Relaxed structures from a DFT study of SiH3(NMe2) adsorbed on Si(100)-(2×1), with one OH and one H on each dimer, and every OH on the same side of the row

They can include metastable forms and reference structures, such as a clean host or a free molecule. Learned potentials proposed many of the starting structures, and made any amorphous part.

A slab (C2H33NO4Si57), relaxed in r2SCAN+rVV10 with the first 32 atoms held:
97
Lattice="10.8715 0 0 0 10.8715 0 0 0 32" pbc="T T F"
H 0.806 0.806 5.006
H 6.239 0.804 5
H 1.912 1.912 5.006
H 7.35 1.914 5
H 3.524 3.524 5.006
H 8.957 3.522 5
H 4.63 4.63 5.006
H 10.068 4.632 5
H 0.804 6.239 5
H 6.242 6.242 5.006
H 7.348 7.348 5.006
H 1.914 7.35 5
H 3.522 8.957 5
H 8.959 8.959 5.006
H 4.632 10.068 5
H 10.066 10.066 5.006
Si 0 0 5.928
Si 5.436 0 5.928
Si 2.718 2.718 5.928
Si 8.154 2.718 5.928
Si 0 5.436 5.928
Si 5.436 5.436 5.928
Si 2.718 8.154 5.928
Si 8.154 8.154 5.928
Si 4.077 1.359 7.287
Si 9.513 1.359 7.287
Si 1.359 4.077 7.287
Si 6.795 4.077 7.287
Si 4.077 6.795 7.287
Si 9.513 6.795 7.287
Si 1.359 9.513 7.287
Si 6.795 9.513 7.287
Si 8.129 0.021 8.644
Si 5.448 2.693 8.644
Si 10.851 2.743 8.645
Si 8.184 5.42 8.643
Si 2.692 5.458 8.645
Si 0.017 8.124 8.643
Si 5.415 8.178 8.643
Si 2.744 10.858 8.643
Si 1.37 1.372 9.924
Si 4.058 4.064 9.927
Si 6.807 6.806 9.919
Si 9.504 9.499 9.919
Si 6.786 1.355 10.076
Si 9.524 4.088 10.081
Si 1.351 6.788 10.084
Si 4.081 9.52 10.077
Si 5.465 5.407 11.2
Si 0.03 10.839 11.202
Si 2.699 2.73 11.29
Si 8.149 8.159 11.274
Si 8.161 2.715 11.447
Si 0.01 5.43 11.512
Si 2.717 8.156 11.457
Si 5.435 10.87 11.493
Si 9.604 1.27 12.631
Si 4.164 6.706 12.639
Si 4.001 1.423 12.743
Si 6.739 4.131 12.708
Si 9.447 6.867 12.748
Si 1.3 9.577 12.727
Si 1.413 4.01 12.826
Si 6.857 9.455 12.78
Si 4.95 3.215 13.931
Si 3.278 4.96 13.939
Si 7.642 5.928 13.929
Si 5.905 7.613 13.924
Si 10.364 8.679 13.939
Si 8.68 10.418 13.939
Si 2.201 0.505 13.954
Si 0.434 2.17 13.978
H 0.242 5.705 15.248
H 5.324 2.872 15.338
H 7.968 5.543 15.337
H 2.569 0.115 15.351
O 5.261 7.877 15.449
H 10.736 8.35 15.352
O 8.311 0.08 15.47
O 10.617 2.364 15.463
O 2.989 5.5 15.493
H 8.885 0.804 15.76
H 3.534 6.254 15.753
H 0.017 3.091 16.105
H 5.79 8.402 16.056
Si 0.14 5.761 16.726
H 9.658 6.24 17.097
H 2.382 4.051 17.177
H 1.158 6.679 17.292
N 0.289 4.141 17.391
H 1.635 2.599 17.87
C 1.607 3.693 17.852
H 9.122 3.964 17.895
C 10.098 3.677 18.286
H 10.131 2.586 18.352
H 1.826 4.059 18.863
H 10.203 4.084 19.299

A slab (C2H33NO4Si57), relaxed in r2SCAN+rVV10 with the first 32 atoms held:
97
Lattice="10.8715 0 0 0 10.8715 0 0 0 32" pbc="T T F"
H 0.806 0.806 5.006
H 6.239 0.804 5
H 1.912 1.912 5.006
H 7.35 1.914 5
H 3.524 3.524 5.006
H 8.957 3.522 5
H 4.63 4.63 5.006
H 10.068 4.632 5
H 0.804 6.239 5
H 6.242 6.242 5.006
H 7.348 7.348 5.006
H 1.914 7.35 5
H 3.522 8.957 5
H 8.959 8.959 5.006
H 4.632 10.068 5
H 10.066 10.066 5.006
Si 0 0 5.928
Si 5.436 0 5.928
Si 2.718 2.718 5.928
Si 8.154 2.718 5.928
Si 0 5.436 5.928
Si 5.436 5.436 5.928
Si 2.718 8.154 5.928
Si 8.154 8.154 5.928
Si 4.077 1.359 7.287
Si 9.513 1.359 7.287
Si 1.359 4.077 7.287
Si 6.795 4.077 7.287
Si 4.077 6.795 7.287
Si 9.513 6.795 7.287
Si 1.359 9.513 7.287
Si 6.795 9.513 7.287
Si 8.129 0.021 8.644
Si 5.448 2.693 8.644
Si 10.851 2.743 8.644
Si 8.183 5.42 8.643
Si 2.692 5.458 8.646
Si 0.017 8.124 8.643
Si 5.415 8.178 8.643
Si 2.744 10.858 8.643
Si 1.37 1.372 9.924
Si 4.058 4.065 9.927
Si 6.807 6.806 9.919
Si 9.504 9.5 9.919
Si 6.786 1.355 10.076
Si 9.524 4.089 10.081
Si 1.351 6.788 10.084
Si 4.081 9.52 10.077
Si 5.464 5.408 11.202
Si 0.03 10.841 11.202
Si 2.699 2.729 11.289
Si 8.149 8.159 11.273
Si 8.161 2.716 11.447
Si 0.01 5.431 11.511
Si 2.717 8.156 11.459
Si 5.435 10.87 11.492
Si 9.604 1.272 12.633
Si 4.163 6.706 12.643
Si 4 1.422 12.742
Si 6.739 4.131 12.708
Si 9.447 6.868 12.749
Si 1.3 9.579 12.727
Si 1.413 4.01 12.824
Si 6.857 9.455 12.779
Si 4.951 3.214 13.931
Si 3.277 4.957 13.941
Si 7.642 5.928 13.929
Si 5.905 7.614 13.925
Si 10.363 8.681 13.938
Si 8.679 10.419 13.938
Si 2.201 0.505 13.954
Si 0.435 2.172 13.98
H 0.233 5.727 15.223
H 5.325 2.87 15.337
H 7.968 5.541 15.336
H 2.569 0.115 15.351
H 10.735 8.357 15.351
O 8.308 0.078 15.469
O 10.623 2.37 15.466
O 2.98 5.488 15.497
O 5.266 7.881 15.45
H 8.881 0.8 15.764
H 3.523 6.242 15.762
H 0.01 3.111 16.097
H 5.795 8.41 16.055
Si 0.128 5.796 16.7
H 9.653 6.299 17.065
H 2.35 4.08 17.224
H 1.159 6.699 17.265
N 0.252 4.178 17.378
H 9.07 4.009 17.819
H 1.578 2.636 17.907
C 1.554 3.73 17.88
C 10.033 3.726 18.244
H 10.062 2.635 18.322
H 1.746 4.102 18.895
H 10.107 4.143 19.256

A slab (C2H33NO4Si57), relaxed in r2SCAN+rVV10 with the first 32 atoms held:
97
Lattice="10.8715 0 0 0 10.8715 0 0 0 32" pbc="T T F"
H 0.806 0.806 5.006
H 6.239 0.804 5
H 1.912 1.912 5.006
H 7.35 1.914 5
H 3.524 3.524 5.006
H 8.957 3.522 5
H 4.63 4.63 5.006
H 10.068 4.632 5
H 0.804 6.239 5
H 6.242 6.242 5.006
H 7.348 7.348 5.006
H 1.914 7.35 5
H 3.522 8.957 5
H 8.959 8.959 5.006
H 4.632 10.068 5
H 10.066 10.066 5.006
Si 0 0 5.928
Si 5.436 0 5.928
Si 2.718 2.718 5.928
Si 8.154 2.718 5.928
Si 0 5.436 5.928
Si 5.436 5.436 5.928
Si 2.718 8.154 5.928
Si 8.154 8.154 5.928
Si 4.077 1.359 7.287
Si 9.513 1.359 7.287
Si 1.359 4.077 7.287
Si 6.795 4.077 7.287
Si 4.077 6.795 7.287
Si 9.513 6.795 7.287
Si 1.359 9.513 7.287
Si 6.795 9.513 7.287
Si 8.132 0.024 8.643
Si 5.459 2.702 8.645
Si 10.848 2.74 8.642
Si 8.169 5.413 8.645
Si 2.697 5.46 8.644
Si 0.027 8.135 8.643
Si 5.412 8.175 8.644
Si 2.738 10.844 8.644
Si 1.353 1.352 9.918
Si 4.082 4.087 9.925
Si 6.782 6.788 9.927
Si 9.518 9.518 9.92
Si 6.797 1.363 10.078
Si 9.509 4.074 10.076
Si 1.368 6.802 10.081
Si 4.074 9.506 10.082
Si 2.737 2.696 11.218
Si 8.172 8.133 11.219
Si 5.426 5.442 11.275
Si 0.002 10.869 11.256
Si 8.156 2.716 11.485
Si 0.006 5.435 11.458
Si 2.729 8.147 11.499
Si 5.44 10.868 11.465
Si 4.017 1.421 12.721
Si 1.434 3.988 12.671
Si 6.73 4.144 12.736
Si 9.454 6.854 12.716
Si 6.875 9.426 12.681
Si 1.298 9.582 12.735
Si 9.577 1.288 12.751
Si 4.137 6.724 12.795
Si 2.214 0.517 13.93
Si 0.51 2.232 13.94
Si 4.936 3.212 13.941
Si 7.666 5.936 13.94
Si 10.372 8.65 13.926
Si 8.639 10.341 13.937
Si 3.186 4.885 13.953
Si 5.97 7.663 13.955
H 2.584 0.185 15.338
H 5.292 2.837 15.344
H 8.043 5.579 15.342
H 2.771 8.246 15.256
H 10.738 8.268 15.32
O 0.068 2.686 15.48
O 2.559 5.125 15.479
O 5.58 8.141 15.504
O 8.053 10.658 15.469
H 0.621 3.375 15.866
H 6.132 8.844 15.864
H 8.574 0.385 16.013
H 3.07 5.679 16.084
Si 2.897 8.359 16.743
H 3.733 9.535 17.071
H 10.769 9.907 17.087
H 3.51 7.085 17.223
H 10.561 7.324 17.339
H 1.452 10.62 17.549
N 1.424 8.524 17.606
C 0.762 9.802 17.761
H 1.144 6.461 17.856
C 0.591 7.395 17.965
H 0.396 9.921 18.788
H 0.265 7.477 19.009

A slab (C2H33NO4Si57), relaxed in r2SCAN+rVV10 with the first 32 atoms held:
97
Lattice="10.8715 0 0 0 10.8715 0 0 0 32" pbc="T T F"
H 0.806 0.806 5.006
H 6.239 0.804 5
H 1.912 1.912 5.006
H 7.35 1.914 5
H 3.524 3.524 5.006
H 8.957 3.522 5
H 4.63 4.63 5.006
H 10.068 4.632 5
H 0.804 6.239 5
H 6.242 6.242 5.006
H 7.348 7.348 5.006
H 1.914 7.35 5
H 3.522 8.957 5
H 8.959 8.959 5.006
H 4.632 10.068 5
H 10.066 10.066 5.006
Si 0 0 5.928
Si 5.436 0 5.928
Si 2.718 2.718 5.928
Si 8.154 2.718 5.928
Si 0 5.436 5.928
Si 5.436 5.436 5.928
Si 2.718 8.154 5.928
Si 8.154 8.154 5.928
Si 4.077 1.359 7.287
Si 9.513 1.359 7.287
Si 1.359 4.077 7.287
Si 6.795 4.077 7.287
Si 4.077 6.795 7.287
Si 9.513 6.795 7.287
Si 1.359 9.513 7.287
Si 6.795 9.513 7.287
Si 8.129 0.024 8.639
Si 5.439 2.708 8.648
Si 10.85 2.743 8.646
Si 8.181 5.416 8.642
Si 2.697 5.455 8.65
Si 0.035 8.112 8.637
Si 5.412 8.178 8.645
Si 2.741 10.856 8.643
Si 1.371 1.374 9.925
Si 6.796 6.794 9.917
Si 9.521 9.495 9.886
Si 4.056 4.078 9.955
Si 6.781 1.368 10.063
Si 9.525 4.093 10.084
Si 1.365 6.78 10.097
Si 4.068 9.512 10.08
Si 5.452 5.432 11.249
Si 8.178 8.143 11.218
Si 0.03 10.829 11.186
Si 2.681 2.739 11.304
Si 8.148 2.728 11.443
Si 5.42 0.016 11.464
Si 0.02 5.422 11.522
Si 2.727 8.141 11.491
Si 9.586 1.261 12.596
Si 3.99 1.426 12.744
Si 6.736 4.14 12.735
Si 4.178 6.725 12.74
Si 9.455 6.872 12.73
Si 6.878 9.459 12.662
Si 1.288 9.571 12.726
Si 1.392 3.997 12.866
Si 7.661 5.948 13.931
Si 5.985 7.697 13.925
Si 10.334 8.693 13.93
Si 8.643 10.411 13.881
Si 2.201 0.486 13.956
Si 0.409 2.113 13.965
Si 4.948 3.204 13.959
Si 3.257 4.939 13.992
H 1.741 7.128 14.907
H 5.355 2.798 15.336
H 8.025 5.59 15.341
O 8.161 0.022 15.397
H 2.564 0.094 15.352
O 10.468 2.188 15.413
H 10.655 8.367 15.351
H 3.354 7.661 15.474
O 5.598 8.215 15.462
O 0.418 5.174 15.588
H 10.378 4.888 15.703
N 2.945 5.575 15.686
C 2.511 6.994 15.663
H 8.731 0.709 15.77
H 6.127 8.952 15.788
H 5.034 5.874 16.052
H 0.001 2.594 16.21
H 2.305 3.268 16.201
C 4.151 5.452 16.538
H 2.079 7.242 16.637
Si 1.468 4.43 16.662
H 4.33 4.404 16.773
H 0.387 3.563 17.353
H 3.983 6 17.467
H 1.92 5.144 17.886
